Relaxed structures from a DFT study of interstitial Cu at the 30° Shockley partial in Ge (Fd-3m)

They can include metastable forms and reference structures, such as a clean host or a free molecule. Learned potentials proposed many of the starting structures, and made any amorphous part.

The defect in the dipole's cell (CuGe576, charge -3), relaxed in r2SCAN:
577
Lattice="21.4749 -19.7064 0.976 20.3655 19.7064 -0.8394 0 0 16.0607" pbc="T T T"
Ge 12.514 9.425 -0.333
Ge 28.773 10.243 -0.288
Ge 17.223 6.143 -0.156
Ge 26.495 6.961 -0.183
Ge 26.472 9.409 -0.195
Ge 14.852 10.245 -0.213
Ge 14.879 12.717 -0.199
Ge 17.28 3.685 -0.081
Ge 24.246 3.682 -0.069
Ge 24.189 6.136 -0.13
Ge 19.545 6.958 -0.127
Ge 19.527 9.417 -0.145
Ge 21.846 10.234 -0.141
Ge 21.856 12.692 -0.116
Ge 17.221 13.522 -0.126
Ge 24.171 13.513 -0.143
Ge 17.284 15.982 -0.05
Ge 24.211 15.97 -0.077
Ge 21.943 2.859 -0.041
Ge 19.625 16.81 -0.024
Ge 19.748 -0.417 0.093
Ge 15.197 0.404 0.085
Ge 22.048 0.403 0.071
Ge 12.934 -0.433 0.169
Ge 12.97 -2.903 0.295
Ge 26.873 -2.865 0.276
Ge 29.325 -6.948 0.424
Ge 10.746 -6.305 0.458
Ge 31.658 -6.082 0.534
Ge 10.741 -3.898 0.46
Ge 31.657 -3.588 0.474
Ge 8.411 -7.03 0.578
Ge 6.145 -2.892 0.699
Ge 34.026 -2.814 0.863
Ge 6.21 -0.41 0.868
Ge 3.958 0.429 0.963
Ge 41.307 -0.426 1.098
Ge 39.023 0.413 1.149
Ge 34.228 -0.348 1.224
Ge 4.231 2.888 1.182
Ge 6.597 3.687 1.263
Ge 6.647 6.154 1.36
Ge 34.554 3.753 1.47
Ge 34.575 6.194 1.524
Ge 8.995 6.944 1.578
Ge 11.344 10.277 1.646
Ge 32.24 3.007 1.701
Ge 29.939 7.038 1.692
Ge 29.932 9.468 1.706
Ge 9.601 -0.652 1.797
Ge 11.437 2.808 1.758
Ge 13.753 3.669 1.848
Ge 13.71 6.135 1.754
Ge 27.657 6.156 1.819
Ge 16.038 6.96 1.834
Ge 16.03 9.425 1.806
Ge 25.314 10.226 1.823
Ge 25.315 12.676 1.845
Ge 25.411 2.869 1.947
Ge 27.704 3.701 1.883
Ge 20.712 6.136 1.89
Ge 23.025 6.954 1.878
Ge 23.002 9.409 1.863
Ge 18.359 10.237 1.859
Ge 18.379 12.698 1.882
Ge 20.705 13.517 1.901
Ge 18.46 2.862 1.95
Ge 20.772 3.68 1.957
Ge 20.761 15.976 1.973
Ge 23.083 16.807 1.955
Ge 16.286 -0.42 2.143
Ge 23.223 -0.418 2.089
Ge 30.071 -0.383 2.067
Ge 18.585 0.408 2.1
Ge 25.509 0.413 2.067
Ge 18.761 -16.822 2.173
Ge 21.081 -15.989 2.153
Ge 21.134 -13.53 2.235
Ge 21.063 -3.693 2.212
Ge 16.42 -2.877 2.23
Ge 23.372 -2.873 2.221
Ge 11.75 0.384 2.151
Ge 16.516 -12.694 2.295
Ge 23.459 -12.71 2.254
Ge 16.52 -10.244 2.326
Ge 23.477 -10.249 2.287
Ge 18.83 -9.424 2.286
Ge 25.805 -9.432 2.338
Ge 18.808 -6.969 2.278
Ge 25.796 -6.968 2.321
Ge 14.171 -6.167 2.349
Ge 21.12 -6.149 2.268
Ge 14.128 -3.714 2.299
Ge 28.08 -3.674 2.324
Ge 32.236 0.651 2.345
Ge 28.124 -6.14 2.405
Ge 9.583 -3.009 2.435
Ge 30.398 -2.811 2.416
Ge 30.492 -10.276 2.507
Ge 11.891 -9.46 2.454
Ge 11.88 -7.022 2.48
Ge 32.84 -6.942 2.574
Ge 7.254 -6.216 2.605
Ge 7.279 -3.778 2.651
Ge 35.19 -6.149 2.773
Ge 35.236 -3.68 2.85
Ge 7.574 0.376 2.797
Ge 37.61 -2.891 2.941
Ge 2.854 -0.428 2.963
Ge 0.579 0.416 3.013
Ge 37.891 -0.431 3.14
Ge 35.622 0.395 3.18
Ge 7.798 2.827 3.251
Ge 35.69 2.875 3.423
Ge 10.173 6.079 3.621
Ge 33.425 7.005 3.557
Ge 10.167 3.583 3.694
Ge 31.105 3.882 3.699
Ge 31.086 6.29 3.692
Ge 12.507 6.941 3.733
Ge 12.514 9.426 3.681
Ge 28.775 10.261 3.736
Ge 26.498 6.967 3.835
Ge 26.474 9.419 3.823
Ge 14.853 10.243 3.801
Ge 14.878 12.714 3.815
Ge 14.95 2.855 3.899
Ge 28.873 2.889 3.885
Ge 17.272 3.679 3.937
Ge 17.216 6.14 3.861
Ge 24.193 6.141 3.887
Ge 19.539 6.957 3.89
Ge 19.525 9.417 3.87
Ge 21.846 10.235 3.874
Ge 21.861 12.694 3.898
Ge 17.219 13.519 3.892
Ge 24.18 13.515 3.87
Ge 24.229 15.974 3.935
Ge 21.948 2.862 3.976
Ge 24.25 3.686 3.952
Ge 17.28 15.978 3.969
Ge 19.616 16.808 3.994
Ge 22.221 -16.818 4.149
Ge 19.779 -0.415 4.103
Ge 26.646 -0.405 4.106
Ge 15.072 0.402 4.133
Ge 22.069 0.407 4.088
Ge 28.921 0.42 4.076
Ge 17.625 -15.986 4.205
Ge 24.556 -15.988 4.175
Ge 17.591 -3.698 4.237
Ge 24.559 -3.692 4.249
Ge 19.892 -2.871 4.21
Ge 12.767 -0.458 4.246
Ge 17.664 -13.528 4.281
Ge 24.619 -13.527 4.263
Ge 19.979 -12.705 4.254
Ge 26.957 -12.714 4.333
Ge 19.99 -10.246 4.288
Ge 15.363 -9.426 4.345
Ge 22.309 -9.427 4.292
Ge 15.342 -6.976 4.343
Ge 22.291 -6.968 4.283
Ge 17.646 -6.152 4.288
Ge 24.613 -6.151 4.313
Ge 12.972 -2.903 4.318
Ge 26.872 -2.856 4.295
Ge 13.065 -10.27 4.426
Ge 26.985 -10.243 4.358
Ge 29.335 -6.94 4.438
Ge 29.323 -9.425 4.487
Ge 10.698 -6.17 4.485
Ge 31.672 -6.08 4.545
Ge 10.684 -3.709 4.494
Ge 31.687 -3.586 4.484
Ge 8.4 -7.006 4.601
Ge 6.188 -2.927 4.707
Ge 6.403 -0.461 4.821
Ge 34.084 -2.846 4.866
Ge 4.102 0.407 4.936
Ge 32.313 0.646 4.937
Ge 41.265 -0.427 5.134
Ge 34.472 -0.41 5.195
Ge 38.993 0.416 5.186
Ge 4.251 2.877 5.186
Ge 6.609 3.678 5.26
Ge 6.655 6.149 5.364
Ge 34.585 3.768 5.462
Ge 34.589 6.206 5.538
Ge 32.286 2.998 5.622
Ge 9 6.942 5.588
Ge 29.937 7.044 5.723
Ge 29.933 9.472 5.73
Ge 11.345 10.278 5.661
Ge 11.405 2.792 5.79
Ge 13.699 6.125 5.774
Ge 27.658 6.152 5.837
Ge 16.027 9.42 5.822
Ge 25.31 10.226 5.841
Ge 13.735 3.653 5.869
Ge 27.717 3.695 5.897
Ge 20.712 6.138 5.905
Ge 16.031 6.954 5.851
Ge 23.024 6.955 5.894
Ge 23 9.409 5.879
Ge 18.358 10.235 5.875
Ge 18.38 12.697 5.897
Ge 25.308 12.674 5.868
Ge 20.707 13.518 5.915
Ge 30.295 -0.335 6.028
Ge 18.462 2.864 5.963
Ge 25.418 2.868 5.966
Ge 20.771 3.682 5.97
Ge 20.765 15.978 5.985
Ge 23.09 16.81 5.963
Ge 16.317 -0.422 6.111
Ge 23.218 -0.417 6.12
Ge 18.605 0.409 6.088
Ge 25.507 0.412 6.103
Ge 18.759 -16.817 6.191
Ge 21.079 -15.984 6.173
Ge 21.064 -3.691 6.23
Ge 16.423 -2.877 6.237
Ge 23.373 -2.872 6.239
Ge 21.133 -13.525 6.252
Ge 16.527 -12.686 6.306
Ge 23.458 -12.701 6.271
Ge 16.524 -10.238 6.341
Ge 23.481 -10.24 6.302
Ge 18.834 -9.42 6.303
Ge 18.809 -6.966 6.298
Ge 25.809 -6.955 6.335
Ge 21.121 -6.147 6.286
Ge 14.134 -3.717 6.32
Ge 28.111 -3.645 6.334
Ge 11.581 0.361 6.275
Ge 11.893 -9.463 6.437
Ge 25.811 -9.421 6.355
Ge 11.885 -7.027 6.441
Ge 14.177 -6.169 6.357
Ge 28.14 -6.118 6.416
Ge 30.445 -2.782 6.421
Ge 30.494 -10.278 6.521
Ge 32.84 -6.942 6.593
Ge 7.246 -6.221 6.638
Ge 9.55 -2.997 6.586
Ge 7.255 -3.785 6.706
Ge 35.192 -6.162 6.794
Ge 35.246 -3.698 6.877
Ge 2.898 -0.422 6.928
Ge 7.394 0.413 6.921
Ge 37.608 -2.89 6.962
Ge 0.61 0.416 6.996
Ge 37.843 -0.425 7.174
Ge 9.532 -0.645 7.262
Ge 35.572 0.418 7.25
Ge 7.762 2.849 7.284
Ge 35.678 2.891 7.439
Ge 10.165 6.083 7.64
Ge 33.424 7.02 7.566
Ge 10.148 3.591 7.718
Ge 31.162 3.774 7.705
Ge 31.116 6.212 7.678
Ge 12.502 6.942 7.75
Ge 12.514 9.426 7.695
Ge 26.494 6.962 7.849
Ge 26.471 9.41 7.837
Ge 14.854 10.24 7.819
Ge 28.772 10.246 7.758
Ge 14.881 12.709 7.835
Ge 14.964 2.855 7.91
Ge 28.899 2.879 7.898
Ge 17.221 6.146 7.876
Ge 24.188 6.137 7.903
Ge 19.543 6.96 7.905
Ge 19.525 9.418 7.887
Ge 21.844 10.236 7.891
Ge 21.854 12.694 7.916
Ge 17.221 13.521 7.908
Ge 24.169 13.514 7.889
Ge 21.942 2.86 7.99
Ge 17.278 3.687 7.951
Ge 24.245 3.683 7.963
Ge 17.285 15.983 7.987
Ge 24.209 15.971 7.955
Ge 19.626 16.811 8.01
Ge 19.744 -0.416 8.127
Ge 26.748 -0.391 8.09
Ge 15.195 0.405 8.117
Ge 22.042 0.405 8.108
Ge 29.078 0.421 8.083
Ge 22.229 -16.818 8.16
Ge 17.622 -15.986 8.224
Ge 24.566 -15.991 8.181
Ge 19.886 -2.871 8.226
Ge 12.933 -0.432 8.201
Ge 17.663 -13.527 8.297
Ge 24.623 -13.529 8.271
Ge 19.979 -12.705 8.271
Ge 26.963 -12.721 8.343
Ge 19.993 -10.246 8.304
Ge 22.312 -9.425 8.308
Ge 22.298 -6.966 8.297
Ge 17.638 -6.148 8.305
Ge 24.62 -6.146 8.326
Ge 17.584 -3.693 8.254
Ge 24.571 -3.686 8.262
Ge 12.969 -2.902 8.326
Ge 26.888 -2.846 8.302
Ge 13.051 -10.243 8.44
Ge 26.988 -10.248 8.371
Ge 15.36 -9.427 8.361
Ge 15.333 -6.978 8.361
Ge 29.324 -9.425 8.5
Ge 29.336 -6.939 8.451
Ge 10.746 -6.304 8.491
Ge 10.74 -3.897 8.492
Ge 31.69 -3.577 8.501
Ge 8.41 -7.028 8.618
Ge 31.672 -6.075 8.563
Ge 6.143 -2.892 8.733
Ge 34.084 -2.853 8.885
Ge 6.207 -0.41 8.9
Ge 3.953 0.429 8.995
Ge 41.298 -0.424 9.139
Ge 32.242 0.594 9.062
Ge 34.431 -0.417 9.243
Ge 39.009 0.41 9.199
Ge 4.229 2.887 9.212
Ge 6.595 3.686 9.293
Ge 6.646 6.153 9.39
Ge 34.58 3.77 9.485
Ge 34.583 6.205 9.546
Ge 8.994 6.943 9.607
Ge 32.301 2.954 9.695
Ge 29.961 6.997 9.719
Ge 29.943 9.438 9.739
Ge 11.344 10.275 9.676
Ge 9.6 -0.652 9.829
Ge 11.436 2.808 9.789
Ge 13.709 6.136 9.784
Ge 27.665 6.15 9.844
Ge 16.028 9.426 9.842
Ge 13.752 3.67 9.879
Ge 27.713 3.697 9.895
Ge 20.711 6.137 9.921
Ge 16.037 6.961 9.867
Ge 23.024 6.955 9.91
Ge 23.001 9.41 9.894
Ge 18.358 10.238 9.892
Ge 25.313 10.227 9.854
Ge 18.377 12.699 9.916
Ge 25.314 12.676 9.876
Ge 20.703 13.518 9.934
Ge 18.458 2.863 9.981
Ge 25.419 2.863 9.97
Ge 20.77 3.681 9.986
Ge 20.759 15.977 10.008
Ge 23.081 16.807 9.988
Ge 23.241 -0.417 10.111
Ge 18.582 0.408 10.132
Ge 25.538 0.406 10.075
Ge 18.759 -16.821 10.207
Ge 21.081 -15.99 10.187
Ge 21.066 -3.691 10.241
Ge 23.376 -2.871 10.247
Ge 16.284 -0.421 10.175
Ge 30.278 -0.385 10.177
Ge 11.749 0.384 10.182
Ge 21.134 -13.53 10.268
Ge 16.523 -12.689 10.322
Ge 23.46 -12.709 10.285
Ge 23.48 -10.247 10.317
Ge 18.833 -9.421 10.315
Ge 18.811 -6.967 10.308
Ge 25.803 -6.963 10.349
Ge 21.123 -6.147 10.297
Ge 14.127 -3.715 10.33
Ge 28.098 -3.665 10.347
Ge 16.418 -2.877 10.261
Ge 16.524 -10.241 10.355
Ge 25.809 -9.429 10.368
Ge 14.171 -6.169 10.38
Ge 28.132 -6.134 10.431
Ge 30.491 -10.278 10.536
Ge 11.892 -9.464 10.483
Ge 11.88 -7.025 10.51
Ge 9.582 -3.009 10.466
Ge 30.434 -2.828 10.458
Ge 32.839 -6.945 10.608
Ge 7.254 -6.216 10.642
Ge 7.278 -3.778 10.685
Ge 35.192 -6.165 10.811
Ge 7.574 0.377 10.826
Ge 35.244 -3.701 10.894
Ge 37.608 -2.892 10.981
Ge 2.849 -0.428 10.996
Ge 0.571 0.416 11.052
Ge 37.866 -0.431 11.204
Ge 35.601 0.44 11.237
Ge 7.798 2.828 11.281
Ge 35.679 2.908 11.462
Ge 33.426 6.993 11.583
Cu 32.357 0.49 11.669
Ge 10.166 3.583 11.725
Ge 31.132 3.762 11.716
Ge 10.173 6.079 11.651
Ge 31.113 6.199 11.713
Ge 12.514 9.426 11.712
Ge 12.507 6.941 11.764
Ge 26.476 9.415 11.85
Ge 14.851 10.245 11.838
Ge 28.784 10.242 11.764
Ge 14.95 2.855 11.93
Ge 28.862 2.891 11.909
Ge 17.216 6.14 11.892
Ge 24.196 6.138 11.914
Ge 19.539 6.957 11.921
Ge 26.503 6.964 11.86
Ge 19.525 9.416 11.901
Ge 21.845 10.235 11.905
Ge 14.874 12.717 11.859
Ge 21.861 12.694 11.929
Ge 17.216 13.522 11.926
Ge 24.18 13.515 11.901
Ge 21.95 2.861 12.002
Ge 17.272 3.679 11.968
Ge 24.253 3.683 11.973
Ge 17.275 15.982 12.009
Ge 24.23 15.974 11.965
Ge 19.613 16.809 12.03
Ge 19.784 -0.417 12.13
Ge 26.685 -0.415 12.108
Ge 22.078 0.406 12.11
Ge 28.965 0.438 12.082
Ge 22.218 -16.819 12.183
Ge 17.626 -15.986 12.243
Ge 24.554 -15.989 12.207
Ge 19.892 -2.873 12.238
Ge 15.071 0.402 12.164
Ge 17.661 -13.528 12.314
Ge 24.616 -13.529 12.294
Ge 19.977 -12.705 12.286
Ge 19.989 -10.247 12.319
Ge 22.309 -9.428 12.323
Ge 22.292 -6.969 12.312
Ge 17.645 -6.155 12.318
Ge 24.614 -6.152 12.341
Ge 17.59 -3.7 12.266
Ge 24.56 -3.692 12.275
Ge 12.972 -2.905 12.349
Ge 26.878 -2.866 12.318
Ge 12.766 -0.459 12.277
Ge 26.955 -12.717 12.363
Ge 26.982 -10.247 12.388
Ge 15.36 -9.434 12.375
Ge 15.341 -6.982 12.373
Ge 13.06 -10.28 12.455
Ge 29.319 -9.431 12.516
Ge 29.327 -6.949 12.469
Ge 10.698 -6.174 12.515
Ge 10.684 -3.711 12.524
Ge 31.674 -3.612 12.528
Ge 8.405 -7.02 12.631
Ge 31.664 -6.099 12.584
Ge 6.188 -2.924 12.738
Ge 6.404 -0.459 12.85
Ge 34.054 -2.861 12.888
Ge 4.104 0.408 12.965
Ge 34.278 -0.403 13.133
Ge 41.255 -0.427 13.176
Ge 38.976 0.41 13.244
Ge 4.252 2.877 13.217
Ge 6.61 3.678 13.29
Ge 6.655 6.148 13.395
Ge 34.55 3.758 13.508
Ge 34.573 6.196 13.571
Ge 9 6.942 13.618
Ge 32.261 2.931 13.697
Ge 29.958 6.996 13.746
Ge 11.345 10.275 13.694
Ge 11.405 2.791 13.819
Ge 13.699 6.125 13.804
Ge 29.942 9.437 13.753
Ge 13.735 3.653 13.9
Ge 27.705 3.7 13.923
Ge 20.714 6.136 13.933
Ge 27.661 6.152 13.863
Ge 16.031 6.953 13.883
Ge 23.026 6.953 13.921
Ge 16.027 9.419 13.855
Ge 23.001 9.407 13.907
Ge 18.358 10.235 13.906
Ge 25.312 10.223 13.869
Ge 18.381 12.696 13.928
Ge 25.309 12.671 13.896
Ge 20.708 13.518 13.945
Ge 18.465 2.862 13.992
Ge 25.413 2.864 13.989
Ge 20.774 3.68 13.998
Ge 20.768 15.977 14.015
Ge 23.092 16.809 13.994
Ge 16.32 -0.423 14.14
Ge 23.228 -0.419 14.139
Ge 30.136 -0.377 14.091
Ge 18.608 0.407 14.115
Ge 25.523 0.407 14.111
Ge 18.752 -16.823 14.23
Ge 21.073 -15.987 14.207
Ge 21.128 -13.529 14.285
Ge 16.516 -12.696 14.341
Ge 23.453 -12.706 14.302
Ge 23.475 -10.246 14.333
Ge 18.829 -9.425 14.333
Ge 18.807 -6.969 14.328
Ge 21.119 -6.15 14.315
Ge 21.062 -3.693 14.258
Ge 16.423 -2.879 14.267
Ge 23.372 -2.874 14.264
Ge 11.581 0.36 14.305
Ge 32.353 0.581 14.349
Ge 16.519 -10.246 14.373
Ge 25.804 -9.432 14.385
Ge 25.796 -6.968 14.366
Ge 14.176 -6.173 14.387
Ge 28.124 -6.142 14.448
Ge 14.134 -3.72 14.35
Ge 28.084 -3.677 14.364
Ge 11.893 -9.471 14.467
Ge 11.884 -7.033 14.471
Ge 30.402 -2.813 14.455
Ge 30.492 -10.278 14.552
Ge 32.837 -6.946 14.629
Ge 9.55 -2.998 14.615
Ge 7.247 -6.222 14.663
Ge 7.256 -3.786 14.733
Ge 35.181 -6.138 14.83
Ge 35.224 -3.662 14.921
Ge 7.396 0.414 14.95
Ge 37.597 -2.877 14.998
Ge 2.905 -0.423 14.956
Ge 0.62 0.415 15.023
Ge 37.783 -0.41 15.227
Ge 35.464 0.416 15.244
Ge 9.533 -0.646 15.291
Ge 7.764 2.85 15.314
Ge 35.65 2.887 15.477
Ge 33.416 7.011 15.605
Ge 10.15 3.591 15.747
Ge 31.125 3.768 15.731
Ge 10.165 6.084 15.67
Ge 31.105 6.207 15.748
Ge 12.502 6.942 15.781
Ge 14.966 2.854 15.94
Ge 28.86 2.886 15.933
Ge 26.682 -0.412 16.143
Ge 28.959 0.427 16.076
Ge 22.231 -16.819 16.19
Ge 24.567 -15.991 16.211
Ge 17.603 -15.994 16.258
Ge 17.654 -13.535 16.331
Ge 24.622 -13.53 16.302
Ge 19.971 -12.71 16.302
Ge 19.987 -10.251 16.334
Ge 22.306 -9.43 16.339
Ge 22.291 -6.971 16.328
Ge 17.636 -6.151 16.335
Ge 17.585 -3.695 16.284
Ge 24.557 -3.694 16.292
Ge 19.886 -2.872 16.256
Ge 26.962 -12.724 16.374
Ge 26.984 -10.252 16.402
Ge 15.356 -9.432 16.393
Ge 15.332 -6.982 16.392
Ge 24.612 -6.153 16.358
Ge 13.046 -10.25 16.474
Ge 29.32 -9.431 16.532
